Relaxed structures: AuW on amorphous SiO2

The learned potential PET-MAD made the oxide and the electrode by melting and quenching. DFT then relaxed the atoms toward forces of 0.1 eV/Å.

A periodic stack of oxide and electrode (Au37O68Si34W37), relaxed in r2SCAN:
176
Lattice="10.5 0 0 0 10.5 0 0 0 25.2865" pbc="T T T"
Si 6.482 10.075 0.015
Si 6.355 4.866 0.328
Si 3.606 5.979 0.435
O 8.749 2.63 0.503
O 2.771 4.631 0.834
Si 3.806 0.285 0.9
O 5.124 5.718 0.876
Si 0.125 7.138 0.93
O 5.147 9.836 0.911
O 0.42 5.552 1.045
O 9.006 7.283 0.974
O 7.752 9.969 0.997
O 3.144 7.298 1.215
O 2.512 9.879 1.231
O 0.705 2.871 1.284
O 7.523 5.006 1.449
Si 1.355 4.351 1.565
Si 9.716 2.376 1.774
O 3.896 1.456 2.03
Si 8.175 6.365 2.018
Si 2.426 8.481 2.02
O 0.866 8.01 2.105
O 9.583 0.813 2.297
Si 8.089 0.121 2.432
O 7.138 1.408 2.643
O 7.001 7.241 2.69
O 9.248 3.356 2.969
O 9.312 6.074 3.119
O 1.456 4.389 3.185
O 5.407 3.255 3.386
O 3.237 8.796 3.411
Si 4.22 2.078 3.502
O 7.745 9.565 3.64
O 3.254 6.284 3.841
Si 6.524 2.151 3.937
Si 7.104 8.105 4.05
O 2.85 2.454 4.278
O 5.268 1.155 4.423
Si 3.936 7.704 4.394
Si 1.657 3.522 4.546
Si 9.218 3.372 4.587
O 5.533 8.025 4.598
Si 9.455 6.309 4.699
O 7.787 2.582 4.896
O 0.233 2.82 4.973
O 0.528 6.708 4.978
O 8.259 7.411 5.033
Si 2.108 6.239 5.076
O 9.095 4.833 5.292
O 2.089 4.695 5.613
O 2.99 7.498 5.773
Au 6.256 1.884 7.302
Au 1.033 0.411 7.432
Au 8.755 0.447 7.504
Au 3.738 0.513 7.464
Au 6.113 9.582 7.733
Au 8.324 7.868 7.844
Au 3.19 8.276 8.047
Au 5.761 6.721 8.091
Au 0.323 6.35 8.309
Au 3.065 5.365 8.485
Au 10.477 3.594 8.557
Au 5.507 3.998 8.792
W 8.126 5.141 8.929
Au 2.684 2.466 9.245
W 7.985 2.465 9.456
Au 10.218 8.838 9.644
W 5.302 1.015 9.752
W 10.366 1.123 9.775
W 2.308 10.116 9.871
W 7.659 10.289 10.036
W 4.947 8.717 10.273
W 7.325 7.481 10.387
W 2.079 7.517 10.525
W 4.523 6.108 10.639
Au 1.631 4.703 10.802
W 9.66 6.18 10.766
W 6.92 4.874 11.122
W 9.388 3.581 11.317
W 4.145 3.518 11.415
W 1.296 2.102 11.706
W 6.607 2.153 11.721
W 3.816 0.773 11.794
W 9.056 0.893 11.994
W 1.052 9.928 12.011
W 6.351 9.8 12.123
W 3.486 8.548 12.325
W 8.748 8.661 12.273
W 0.653 7.36 12.702
W 3.046 5.952 13.005
W 8.286 6.09 13.118
W 0.251 4.761 13.285
W 5.499 4.77 13.348
W 2.685 3.432 13.604
W 7.952 3.436 13.723
W 5.03 2.242 13.925
W 10.365 2.278 13.879
Au 2.183 0.762 14.286
Au 7.373 0.775 14.279
Au 4.694 10.053 14.345
Au 4.855 7.291 14.443
Au 9.994 9.987 14.392
Au 7.332 8.475 14.568
Au 2.112 8.448 14.838
W 9.828 7.064 14.984
W 1.549 5.713 15.332
W 4.087 4.63 15.483
W 6.945 5.666 15.465
W 9.37 4.736 15.695
W 6.359 3.262 15.89
Au 1.14 2.779 16.264
Au 8.868 1.985 16.384
Au 3.859 2.068 16.597
Au 6.173 0.471 16.823
Au 0.896 10.494 16.826
Au 5.949 8.13 17.027
Au 8.714 9.771 16.976
Au 3.367 7.121 17.116
Au 3.606 9.882 17.092
Au 0.655 7.779 17.335
Au 8.474 7.072 17.423
Au 2.772 4.469 17.832
Au 5.439 5.248 17.828
Au 8.003 4.225 18.024
Au 0.128 5.019 18.044
O 7.276 9.906 19.581
O 9.145 1.284 19.83
O 1.536 1.58 19.957
O 6.426 7.019 20.034
O 4.16 2.303 20.231
O 6.722 2.086 20.296
Si 7.696 0.792 20.406
Si 6.808 8.56 20.425
O 1.158 5.415 20.5
Si 0.021 1.635 20.599
O 5.581 4.512 20.739
Si 2.805 1.849 20.975
Si 5.485 2.891 20.966
O 10.349 3.147 21.242
Si 6.258 5.903 21.265
O 5.76 9.251 21.519
Si 1.081 4.143 21.602
O 7.967 8.38 21.609
O 0.119 0.473 21.701
O 2.923 7.019 21.695
O 2.353 3.174 21.822
Si 1.418 6.478 21.76
O 7.704 5.436 21.856
O 7.694 0.409 22.021
O 3.149 0.621 21.979
O 0.476 7.74 22.105
O 5.368 6.69 22.377
Si 7.098 9.456 22.505
O 5.323 2.601 22.576
O 1.133 5.238 22.828
Si 3.956 7.297 22.912
Si 0.06 0.266 23.276
O 7.711 2.692 23.373
Si 8.292 5.528 23.37
O 3.765 8.868 23.365
Si 3.049 10.341 23.396
Si 10.162 7.981 23.496
O 8.973 6.943 23.571
O 9.581 9.507 23.605
O 9.382 4.396 23.847
O 1.485 10.22 23.768
O 10.167 1.706 23.9
Si 6.22 2.428 23.912
O 6.767 9.095 24.037
Si 9.066 2.847 24.216
O 3.544 6.336 24.151
O 6.983 5.526 24.297
O 3.634 0.752 24.631
O 6.281 0.987 24.585
O 0.621 7.697 24.78
O 5.831 3.409 25.148

A periodic stack of oxide and electrode (Au37O68Si34W37), relaxed in r2SCAN:
176
Lattice="10.5 0 0 0 10.5 0 0 0 27.0992" pbc="T T T"
O 6.702 7.616 0.043
O 5.064 5.508 0.328
Si 3.356 8.625 0.421
Si 4.962 3.952 0.758
O 9.16 4.099 0.754
O 6.487 3.423 0.86
Si 0.052 4.947 0.89
Si 5.688 6.834 1.022
O 1.381 4.056 1.149
O 6.998 10.092 1.081
O 4.473 7.861 1.307
O 2.595 9.676 1.367
Si 7.946 3.38 1.576
O 8.346 1.827 1.722
O 2.249 1.753 1.889
O 3.977 3.831 2.048
Si 7.821 0.386 2.223
Si 2.419 3.334 2.158
O 10.327 5.928 2.151
O 6.55 6.389 2.317
Si 2.383 0.273 2.516
O 9.083 9.964 2.589
O 7.705 4.093 3.019
O 1.068 10.361 3.337
O 6.861 0.63 3.496
Si 7.205 5.548 3.541
O 3.611 0.34 3.571
O 2.031 3.719 3.673
Si 10.112 6.46 3.658
O 10.471 8.016 3.665
Si 10.211 9.583 3.672
O 8.553 6.264 4.106
O 4.599 7.667 4.191
O 6.006 5.404 4.644
O 10.328 2.063 4.722
O 0.687 5.768 4.651
Si 1.891 4.732 4.923
Si 6.57 0.545 5.08
Si 4.713 6.279 5.101
O 9.685 10.015 5.144
Si 3.701 0.604 5.169
O 3.332 5.444 5.192
O 5.164 1.304 5.42
Si 4.955 8.598 5.518
O 6.329 9.464 5.45
Si 9.463 1.02 5.69
O 2.419 1.412 5.692
O 7.858 1.195 5.857
Si 1.022 2.209 5.891
O 3.765 9.635 5.883
O 1.424 3.753 6.142
O 5.036 7.23 6.443
O 0.004 1.383 6.938
Au 6.342 5.118 8.334
Au 9.007 5.334 8.325
Au 7.634 2.733 8.647
Au 3.672 4.999 8.577
Au 4.628 10.136 9.017
Au 4.923 2.342 9.106
Au 2.126 2.587 9.135
Au 1.086 5.503 9.087
Au 5.14 7.406 9.156
Au 10.027 7.819 9.301
Au 0.024 0.516 9.409
Au 10.031 3.208 9.89
Au 7.362 8.874 10.014
Au 1.939 9.096 10.038
Au 8.074 1.012 10.735
Au 6.454 4.059 10.907
Au 8.339 6.173 10.883
Au 3.057 6.602 10.898
W 3.18 1.041 11.088
Au 3.739 3.921 11.232
W 4.447 9.308 11.593
W 9.857 9.418 11.553
Au 1.093 4.493 11.883
W 5.793 7.174 11.86
W 5.493 1.615 12.037
W 0.416 1.713 12.117
W 0.576 7.276 12.057
Au 8.471 3.037 12.49
W 6.874 9.874 12.551
W 1.75 10.018 12.736
W 8.295 7.857 13.093
W 6.758 5.317 13.223
W 2.787 2.419 13.283
W 3.073 7.802 13.334
W 9.385 5.486 13.475
W 4.055 5.375 13.587
W 9.373 0.336 13.689
W 4.197 0.109 13.924
W 5.154 3.073 14.251
W 0.176 3.187 14.255
W 0.178 8.493 14.347
Au 1.338 5.847 14.36
W 5.511 7.964 14.376
Au 6.879 1.099 14.587
W 1.333 0.901 15.052
W 7.841 3.662 15.087
W 8.071 6.544 15.546
W 7.823 9.133 15.463
W 2.674 3.93 15.629
W 2.578 9.092 15.621
W 5.559 5.19 15.813
W 3.941 1.782 16.12
W 3.379 6.63 16.095
W 9.112 1.685 16.171
W 9.801 4.655 16.42
Au 5.336 9.913 16.36
W 10.2 9.875 16.497
Au 0.552 7.219 16.755
W 6.452 2.493 17.024
W 0.895 2.56 17.025
W 6.006 7.263 17.151
W 7.331 4.861 17.686
Au 2.054 0.158 17.851
Au 7.805 0.16 17.988
Au 1.592 5.034 18.003
Au 8.638 7.919 17.973
Au 3.66 8.399 18.203
Au 4.329 5.051 18.257
Au 8.994 2.89 18.633
Au 3.06 2.656 18.721
Au 5.079 0.809 18.803
Au 6.245 8.887 19.453
Au 6.236 3.301 19.677
Au 6.364 6.205 19.803
O 10.352 7.882 19.99
O 0.664 2.48 20.663
O 0.267 5.267 20.83
O 1.477 10.26 20.912
Si 0.427 9.002 21.099
Si 10.256 6.749 21.226
Si 0.119 3.786 21.5
Si 1.379 1.288 21.556
O 9.561 9.669 21.663
O 9.076 3.502 21.808
O 8.807 6.612 21.946
O 2.719 2.038 22.131
O 0.766 7.73 22.128
O 6.513 3.258 22.362
O 3.634 7.322 22.407
O 8.195 1.092 22.599
O 6.435 7.793 22.615
Si 8.021 2.669 22.678
O 0.375 1.084 22.834
Si 9.51 0.21 22.888
O 0.97 3.837 22.887
O 3.402 4.704 22.862
Si 2.504 3.359 23.104
Si 7.713 6.904 23.11
Si 4.941 7.881 23.253
Si 3.346 6.168 23.581
O 7.032 5.562 23.669
Si 6.614 4.043 23.838
O 4.707 9.386 23.776
O 7.968 3.195 24.242
O 9.461 10.023 24.319
O 4.671 6.719 24.419
O 8.457 7.602 24.352
O 2.84 2.861 24.601
O 2.08 6.194 24.593
O 5.329 3.772 24.727
O 4.827 1.172 25.03
Si 9.424 8.636 25.125
Si 4.997 10.085 25.203
Si 4.289 2.657 25.281
O 0.402 8.05 25.282
O 6.522 9.768 25.629
Si 1.314 6.861 25.869
O 4.004 9.49 26.319
O 0.365 5.786 26.633
O 8.826 8.972 26.588
O 4.16 2.999 26.833
O 2.36 7.506 26.917
Si 7.252 9.116 26.917

A periodic stack of oxide and electrode (Au37O68Si34W37), relaxed in r2SCAN:
176
Lattice="10.5 0 0 0 10.5 0 0 0 28.0336" pbc="T T T"
O 4.616 1.769 0.033
O 7.582 8.636 0.623
Si 8.962 7.79 0.794
Si 6.109 9.178 0.977
O 2.566 0.502 1.055
Si 5.209 1.618 1.529
O 9.925 8.88 1.454
O 5.998 0.205 1.608
O 9.171 6.444 1.705
O 5.62 8.042 1.988
O 5.836 3.061 2.054
O 0.364 0.58 2.189
O 3.534 4.652 2.337
O 1.333 6.276 2.258
Si 1.939 0.914 2.526
O 3.92 1.887 2.601
Si 9.894 9.921 2.666
Si 10.3 5.896 2.755
Si 4.457 3.449 2.917
O 10.255 4.285 2.94
O 8.435 0.018 3.138
Si 2.704 5.886 3.051
O 1.538 2.369 3.216
O 3.731 7.096 3.334
Si 5.248 7.641 3.477
O 2.503 10.325 3.613
Si 0.2 3.036 3.881
O 10.489 9.191 3.976
O 9.332 2.211 4.174
O 9.957 6.524 4.202
O 6.235 6.558 4.215
O 5.429 8.99 4.363
Si 8.347 0.952 4.493
O 4.66 3.739 4.469
O 2.194 5.465 4.506
O 6.798 1.369 4.862
Si 2.786 10.321 5.215
O 3.914 1.018 5.344
O 0.771 3.459 5.36
Si 10.379 9.6 5.536
O 9.086 0.096 5.689
Si 1.642 4.747 5.824
Si 6.589 6.408 5.822
Si 9.797 6.659 5.802
Si 5.469 1.24 5.864
O 1.291 10.357 5.914
O 3.516 9.05 5.974
Si 5.156 8.995 5.978
Si 4.634 3.992 6.077
O 8.201 6.302 6.092
O 10.099 8.187 6.292
O 5.717 5.155 6.374
O 0.5 5.74 6.489
O 3.078 4.322 6.558
O 5.917 7.704 6.573
O 5.766 10.343 6.648
O 5.287 2.626 6.698
Au 10.155 2.477 7.789
Au 7.863 3.743 8.643
Au 8.512 1.109 9.402
Au 8.296 8.917 9.422
Au 0.451 10.024 9.402
Au 3.294 10.219 9.401
Au 2.753 4.59 9.517
Au 0.244 7.194 9.52
Au 1.619 2.02 9.639
Au 3.025 7.396 9.572
Au 5.986 0.09 9.741
Au 4.392 2.343 9.713
Au 5.491 4.987 9.724
Au 8.028 6.239 9.695
Au 10.285 4.313 9.85
Au 5.69 7.792 10.116
Au 6.798 2.757 11.014
W 1.704 6.008 11.613
W 9.986 8.652 11.707
Au 2.47 9.29 11.841
Au 0.35 0.933 11.994
W 9.638 6.001 12.045
Au 8.008 0.489 12.124
W 1.281 3.595 12.062
Au 3.235 1.462 12.221
W 4.017 4.267 12.282
Au 6.825 5.317 12.282
W 7.565 8.137 12.268
Au 5.168 9.747 12.322
W 4.141 6.879 12.401
W 9.08 3.253 12.583
Au 5.86 2.243 13.54
W 1.085 7.691 13.463
W 9.715 9.875 14.092
W 1.821 0.159 14.337
W 2.81 3.201 14.299
W 0.336 5.086 14.255
W 8.858 7.255 14.302
W 5.963 7.399 14.295
W 2.986 5.998 14.536
W 3.622 8.775 14.507
W 6.778 9.992 14.485
W 0.234 2.329 14.566
W 8.238 4.505 14.645
W 5.294 4.808 14.584
W 8.253 1.619 14.789
W 4.269 0.92 15.251
W 0.82 7.911 15.96
W 8.517 8.72 16.398
W 10.39 0.042 16.498
Au 6.597 3.063 16.505
W 3.96 3.747 16.547
W 1.477 4.571 16.497
W 6.809 6.199 16.501
W 4.263 7.091 16.523
W 9.614 3.49 16.632
W 1.916 1.79 16.687
W 5.82 9.344 16.745
W 9.402 6.234 16.866
W 2.725 9.547 16.914
W 7.695 0.638 17.198
W 4.311 1.011 17.722
Au 2.053 6.771 18.162
Au 5.015 5.294 18.503
Au 10.289 1.786 18.647
Au 7.818 4.766 18.688
Au 7.505 7.681 18.693
Au 0.126 4.804 18.95
Au 2.537 3.362 19.01
Au 4.115 8.617 19.001
Au 2.077 0.339 19.211
Au 6.232 10.398 19.424
Au 7.798 2.155 19.503
Au 5.158 2.719 19.631
O 8.939 8.967 20.629
O 1.3 8.133 21.143
O 6.933 7.437 21.498
Si 10.394 8.877 21.463
O 0.317 10.437 21.584
O 4.151 7.96 21.653
O 2.573 5.949 21.812
Si 2.562 7.555 21.995
Si 8.084 8.502 21.981
O 5.14 5.535 22.125
Si 5.488 7.128 22.208
O 0.874 2.322 22.48
Si 3.671 5.161 22.729
O 9.556 8.149 22.709
O 3.145 3.646 22.766
Si 0.391 0.844 22.901
O 7.301 9.447 23.063
Si 1.69 3.35 23.432
O 2.312 7.891 23.571
O 9.536 0.774 23.85
O 0.826 4.699 23.758
O 5.699 7.553 23.756
O 1.286 0.094 24.073
O 3.668 5.783 24.24
Si 6.581 8.768 24.376
O 1.954 2.64 24.849
Si 2.845 7.045 24.869
Si 10.469 0.127 25.075
O 9.694 6.381 25.052
Si 0.454 5.365 25.214
O 5.563 9.728 25.189
O 7.712 8.135 25.343
O 10.082 9.161 25.6
O 1.651 6.349 25.713
Si 9.229 7.772 25.781
O 3.647 8.028 25.859
O 0.114 1.286 26.214
Si 1.067 2.625 26.202
O 0.292 4.074 26.235
Si 4.415 9.383 26.308
O 3.338 0.084 26.545
O 9.361 7.372 27.334
O 2.142 2.409 27.381
Si 3.131 1.177 27.739
O 5.179 9.132 27.702
